Relaxed structures: Pnnm RuAs2(001) on R-3m Cs2O(0001)

4 cells of RuAs2(001) on 9 of Cs2O(0001), with [210] along [1-210]; the film is strained by +0.6% and −0.6% in the plane and +0.1% along its normal. The learned potential PET-MAD placed the film on the substrate, for up to three pairs of terminations. DFT then relaxed up to 6 Å on each side of the interface, with the rest of the substrate held and the rest of the film rigid, and the same atoms of each slab alone.

The interface (120 As, 54 Cs, 27 O and 60 Ru atoms), relaxed in r2SCAN+rVV10:
261
Lattice="12.464 0 0 -6.232 10.7941 0 0 0 53.76" pbc="T T F"
Cs 0.005 0.002 7.05
Cs 4.16 0.002 7.05
Cs 8.315 0.002 7.05
Cs -2.072 3.6 7.05
Cs 2.083 3.6 7.05
Cs 6.237 3.6 7.05
Cs -4.149 7.198 7.05
Cs 0.005 7.198 7.05
Cs 4.16 7.198 7.05
O -0.001 2.414 8.6
O 4.153 2.414 8.6
O 8.308 2.414 8.6
O -2.079 6.012 8.6
O 2.076 6.012 8.6
O 6.231 6.012 8.6
O -4.156 9.61 8.6
O -0.001 9.61 8.6
O 4.153 9.61 8.6
Cs 2.085 1.201 10.067
Cs 6.239 1.201 10.067
Cs 10.394 1.201 10.067
Cs 0.007 4.799 10.067
Cs 4.162 4.799 10.067
Cs 8.317 4.799 10.067
Cs -2.07 8.397 10.067
Cs 2.085 8.397 10.067
Cs 6.239 8.397 10.067
Cs 0 2.399 13.382
Cs 4.155 2.399 13.382
Cs 8.309 2.399 13.382
Cs -2.077 5.997 13.382
Cs 2.077 5.997 13.382
Cs 6.232 5.997 13.382
Cs -4.155 9.595 13.382
Cs 0 9.595 13.382
Cs 4.155 9.595 13.382
O 2.077 1.199 14.899
O 6.232 1.199 14.899
O 10.387 1.199 14.899
O 0 4.797 14.899
O 4.155 4.797 14.899
O 8.309 4.797 14.899
O -2.077 8.395 14.899
O 2.077 8.395 14.899
O 6.232 8.395 14.899
Cs 0 0 16.416
Cs 4.155 0 16.416
Cs 8.309 0 16.416
Cs -2.077 3.598 16.416
Cs 2.077 3.598 16.416
Cs 6.232 3.598 16.416
Cs -4.155 7.196 16.416
Cs 0 7.196 16.416
Cs 4.155 7.196 16.416
Cs 2.096 1.151 19.544
Cs 4.213 4.823 19.56
Cs -0.138 4.881 19.638
Cs 6.314 1.158 19.718
Cs 10.338 1.21 19.707
Cs 2.018 8.422 19.688
Cs 6.244 8.375 19.652
Cs 8.3 4.819 19.756
Cs -2.118 8.366 19.755
O 2.059 3.642 20.76
O 0.032 0.019 20.995
O 4.083 7.183 20.998
O -2.067 10.771 21.042
O 6.246 3.568 21.089
O 10.326 3.623 21.168
O -0.03 7.185 21.169
O 8.217 7.258 21.202
O 2.139 10.768 21.182
Cs 4.109 2.397 22.485
Cs 0.042 2.478 22.506
Cs 2.05 5.899 22.582
Cs 6.107 5.96 22.713
Cs 4.274 9.506 22.688
Cs -4.221 9.725 22.744
Cs 0.071 9.537 22.802
Cs 8.353 2.365 22.887
Cs -2.216 6.058 22.885
As -0.614 4.606 25.934
As 7.812 4.897 25.928
As 7.176 7.3 25.942
As 3.125 7.631 25.937
As 2.468 10.033 25.932
Ru 10.592 0.712 26.02
As 4.055 1.91 25.993
As 0.008 2.2 25.991
Ru 5.926 3.411 26.029
Ru 1.258 6.114 26.017
Ru -3.416 8.805 26.013
As -1.547 10.307 25.954
As 7.029 1.804 27.367
Ru 2.031 2.059 27.418
As 9.495 2.32 27.362
As 2.357 4.502 27.354
Ru -2.638 4.757 27.406
As 4.825 5.022 27.36
As -2.315 7.194 27.351
Ru 5.147 7.462 27.4
As 0.151 7.722 27.354
As 5.468 9.899 27.354
Ru 0.469 10.161 27.418
As -4.526 10.413 27.354
Ru 10.598 0.712 28.923
As 3.994 1.895 28.913
As 0.068 2.229 28.91
Ru 5.928 3.412 28.926
As -0.685 4.598 28.9
As 7.867 4.925 28.894
Ru 1.254 6.11 28.915
As 7.105 7.292 28.895
As 3.19 7.626 28.895
Ru -3.422 8.806 28.915
As 2.429 9.992 28.898
As -1.486 10.321 28.906
As 7.053 1.797 30.393
Ru 2.03 2.062 30.389
As 9.475 2.326 30.393
As 2.377 4.497 30.389
Ru -2.643 4.761 30.388
As 4.802 5.026 30.391
As -2.297 7.194 30.389
Ru 5.147 7.46 30.385
As 0.128 7.723 30.39
As 5.493 9.892 30.389
Ru 0.473 10.157 30.392
As -4.547 10.419 30.389
Ru 10.601 0.712 31.888
As 3.99 1.899 31.889
As 0.07 2.231 31.887
Ru 5.927 3.41 31.888
As -0.684 4.597 31.889
As 7.86 4.929 31.887
Ru 1.253 6.109 31.888
As 7.106 7.296 31.889
As 3.186 7.628 31.887
Ru -3.421 8.807 31.888
As 2.432 9.994 31.889
As -1.488 10.326 31.887
As 7.05 1.793 33.386
Ru 2.032 2.061 33.386
As 9.476 2.324 33.387
As 2.376 4.492 33.386
Ru -2.642 4.76 33.386
As 4.802 5.023 33.387
As -2.298 7.19 33.386
Ru 5.148 7.458 33.386
As 0.128 7.721 33.387
As 5.492 9.889 33.386
Ru 0.474 10.157 33.386
As -4.546 10.42 33.387
Ru 10.601 0.712 34.884
As 3.99 1.899 34.885
As 0.07 2.231 34.883
Ru 5.927 3.41 34.884
As -0.684 4.597 34.885
As 7.86 4.929 34.883
Ru 1.253 6.109 34.884
As 7.106 7.296 34.885
As 3.186 7.628 34.883
Ru -3.421 8.807 34.884
As 2.432 9.994 34.885
As -1.488 10.326 34.883
As 7.05 1.793 36.382
Ru 2.032 2.061 36.382
As 9.476 2.324 36.383
As 2.376 4.492 36.382
Ru -2.642 4.76 36.382
As 4.802 5.023 36.383
As -2.298 7.19 36.382
Ru 5.148 7.458 36.382
As 0.128 7.721 36.383
As 5.492 9.889 36.382
Ru 0.474 10.157 36.382
As -4.546 10.42 36.383
Ru 10.601 0.712 37.88
As 3.99 1.899 37.881
As 0.07 2.231 37.879
Ru 5.927 3.41 37.88
As -0.684 4.597 37.881
As 7.86 4.929 37.879
Ru 1.253 6.109 37.88
As 7.106 7.296 37.881
As 3.186 7.628 37.879
Ru -3.421 8.807 37.88
As 2.432 9.994 37.881
As -1.488 10.326 37.879
As 7.05 1.793 39.378
Ru 2.032 2.061 39.378
As 9.476 2.324 39.379
As 2.376 4.492 39.378
Ru -2.642 4.76 39.378
As 4.802 5.023 39.379
As -2.298 7.19 39.378
Ru 5.148 7.458 39.378
As 0.128 7.721 39.379
As 5.492 9.889 39.378
Ru 0.474 10.157 39.378
As -4.546 10.42 39.379
Ru 10.601 0.712 40.876
As 3.99 1.899 40.877
As 0.07 2.231 40.874
Ru 5.927 3.41 40.876
As -0.684 4.597 40.877
As 7.86 4.929 40.874
Ru 1.253 6.109 40.876
As 7.106 7.296 40.877
As 3.186 7.628 40.874
Ru -3.421 8.807 40.876
As 2.432 9.994 40.877
As -1.488 10.326 40.874
As 7.05 1.799 42.376
Ru 2.031 2.061 42.379
As 9.478 2.321 42.375
As 2.376 4.498 42.376
Ru -2.643 4.759 42.379
As 4.804 5.02 42.375
As -2.298 7.196 42.376
Ru 5.147 7.458 42.379
As 0.13 7.719 42.375
As 5.492 9.895 42.376
Ru 0.473 10.156 42.379
As -4.544 10.417 42.375
Ru 10.6 0.713 43.848
Ru 5.926 3.411 43.848
Ru 1.252 6.11 43.848
Ru -3.421 8.809 43.848
As 3.999 1.898 43.867
As 0.063 2.226 43.868
As -0.675 4.597 43.867
As 7.853 4.924 43.868
As 7.115 7.295 43.867
As 3.179 7.623 43.868
As 2.441 9.994 43.867
As -1.495 10.321 43.868
Ru 2.033 2.061 45.347
Ru -2.641 4.759 45.347
Ru 5.149 7.458 45.347
Ru 0.475 10.156 45.347
As 7.054 1.798 45.394
As 9.477 2.322 45.394
As 2.38 4.497 45.394
As 4.803 5.021 45.394
As -2.294 7.196 45.394
As 0.129 7.719 45.394
As 5.496 9.894 45.394
As -4.545 10.418 45.394
Ru 10.598 0.71 46.695
Ru 5.924 3.408 46.695
Ru 1.25 6.107 46.695
Ru -3.424 8.805 46.695
As 4.042 1.894 46.811
As 0.02 2.219 46.818
As -0.633 4.593 46.811
As 7.81 4.918 46.818
As 7.157 7.291 46.811
As 3.136 7.616 46.818
As 2.484 9.99 46.811
As -1.538 10.315 46.818

The strained slab of Pnnm RuAs2(001) alone (120 As and 60 Ru atoms), relaxed in r2SCAN+rVV10:
180
Lattice="12.464 0 0 -6.232 10.7941 0 0 0 34.56" pbc="T T F"
As 4.036 1.91 6.825
As 0.011 2.217 6.823
As -0.638 4.609 6.825
As 7.8 4.916 6.823
As 7.152 7.307 6.825
As 3.126 7.614 6.823
As 2.478 10.006 6.825
As -1.548 10.312 6.823
Ru 10.593 0.714 6.912
Ru 5.918 3.413 6.912
Ru 1.244 6.111 6.912
Ru -3.429 8.81 6.912
As 7.013 1.809 8.268
Ru 2.023 2.063 8.306
As 9.498 2.318 8.268
As 2.339 4.507 8.268
Ru -2.651 4.762 8.306
As 4.824 5.017 8.268
As -2.335 7.206 8.268
Ru 5.139 7.461 8.306
As 0.151 7.715 8.268
As 5.455 9.905 8.268
Ru 0.465 10.159 8.306
As -4.524 10.414 8.268
Ru 10.592 0.715 9.816
As 3.979 1.898 9.793
As 0.066 2.231 9.791
Ru 5.918 3.413 9.816
As -0.695 4.596 9.793
As 7.856 4.93 9.791
Ru 1.244 6.112 9.816
As 7.096 7.295 9.793
As 3.182 7.628 9.791
Ru -3.429 8.81 9.816
As 2.421 9.994 9.793
As -1.492 10.327 9.791
As 7.043 1.799 11.292
Ru 2.022 2.065 11.29
As 9.468 2.33 11.292
As 2.369 4.497 11.292
Ru -2.652 4.763 11.29
As 4.794 5.029 11.292
As -2.305 7.196 11.292
Ru 5.138 7.462 11.29
As 0.12 7.727 11.292
As 5.485 9.894 11.292
Ru 0.464 10.161 11.29
As -4.554 10.426 11.291
Ru 10.591 0.714 12.786
As 3.98 1.901 12.788
As 0.061 2.233 12.785
Ru 5.917 3.413 12.786
As -0.694 4.6 12.788
As 7.851 4.932 12.785
Ru 1.243 6.111 12.786
As 7.096 7.298 12.788
As 3.177 7.631 12.785
Ru -3.431 8.81 12.786
As 2.422 9.997 12.788
As -1.497 10.329 12.785
As 7.041 1.796 14.284
Ru 2.022 2.064 14.284
As 9.466 2.327 14.285
As 2.367 4.495 14.284
Ru -2.652 4.762 14.284
As 4.792 5.026 14.285
As -2.307 7.193 14.284
Ru 5.138 7.461 14.284
As 0.118 7.724 14.285
As 5.483 9.892 14.284
Ru 0.464 10.159 14.284
As -4.556 10.422 14.285
Ru 10.591 0.714 15.782
As 3.98 1.901 15.784
As 0.061 2.233 15.781
Ru 5.917 3.413 15.782
As -0.694 4.6 15.784
As 7.851 4.932 15.781
Ru 1.243 6.111 15.782
As 7.096 7.298 15.784
As 3.177 7.631 15.781
Ru -3.431 8.81 15.782
As 2.422 9.997 15.784
As -1.497 10.329 15.781
As 7.041 1.796 17.28
Ru 2.022 2.064 17.28
As 9.466 2.327 17.281
As 2.367 4.495 17.28
Ru -2.652 4.762 17.28
As 4.792 5.026 17.281
As -2.307 7.193 17.28
Ru 5.138 7.461 17.28
As 0.118 7.724 17.281
As 5.483 9.892 17.28
Ru 0.464 10.159 17.28
As -4.556 10.422 17.281
Ru 10.591 0.714 18.778
As 3.98 1.901 18.779
As 0.061 2.233 18.777
Ru 5.917 3.413 18.778
As -0.694 4.6 18.779
As 7.851 4.932 18.777
Ru 1.243 6.111 18.778
As 7.096 7.298 18.779
As 3.177 7.631 18.777
Ru -3.431 8.81 18.778
As 2.422 9.997 18.779
As -1.497 10.329 18.777
As 7.041 1.796 20.276
Ru 2.022 2.064 20.276
As 9.466 2.327 20.277
As 2.367 4.495 20.276
Ru -2.652 4.762 20.276
As 4.792 5.026 20.277
As -2.307 7.193 20.276
Ru 5.138 7.461 20.276
As 0.118 7.724 20.277
As 5.483 9.892 20.276
Ru 0.464 10.159 20.276
As -4.556 10.422 20.277
Ru 10.591 0.714 21.774
As 3.98 1.901 21.775
As 0.061 2.233 21.773
Ru 5.917 3.413 21.774
As -0.694 4.6 21.775
As 7.851 4.932 21.773
Ru 1.243 6.111 21.774
As 7.096 7.298 21.775
As 3.177 7.631 21.773
Ru -3.431 8.81 21.774
As 2.422 9.997 21.775
As -1.497 10.329 21.773
As 7.04 1.802 23.274
Ru 2.022 2.063 23.277
As 9.469 2.324 23.273
As 2.366 4.5 23.274
Ru -2.652 4.762 23.277
As 4.795 5.023 23.273
As -2.308 7.199 23.274
Ru 5.138 7.461 23.277
As 0.121 7.721 23.273
As 5.482 9.897 23.274
Ru 0.464 10.159 23.277
As -4.553 10.42 23.273
Ru 10.591 0.715 24.746
Ru 5.917 3.414 24.746
Ru 1.243 6.113 24.746
Ru -3.431 8.811 24.746
As 3.99 1.901 24.765
As 0.053 2.228 24.766
As -0.685 4.599 24.765
As 7.843 4.927 24.766
As 7.106 7.298 24.765
As 3.169 7.625 24.766
As 2.431 9.996 24.765
As -1.505 10.324 24.766
Ru 2.024 2.063 26.245
Ru -2.65 4.762 26.245
Ru 5.14 7.46 26.245
Ru 0.466 10.159 26.245
As 7.044 1.801 26.292
As 9.468 2.325 26.292
As 2.37 4.5 26.292
As 4.794 5.023 26.292
As -2.304 7.198 26.292
As 0.12 7.722 26.292
As 5.486 9.897 26.292
As -4.554 10.42 26.292
Ru 10.589 0.712 27.594
Ru 5.915 3.411 27.594
Ru 1.241 6.109 27.594
Ru -3.433 8.808 27.594
As 4.032 1.897 27.709
As 0.01 2.222 27.716
As -0.642 4.596 27.709
As 7.8 4.92 27.716
As 7.148 7.294 27.709
As 3.126 7.619 27.716
As 2.474 9.993 27.709
As -1.548 10.317 27.716
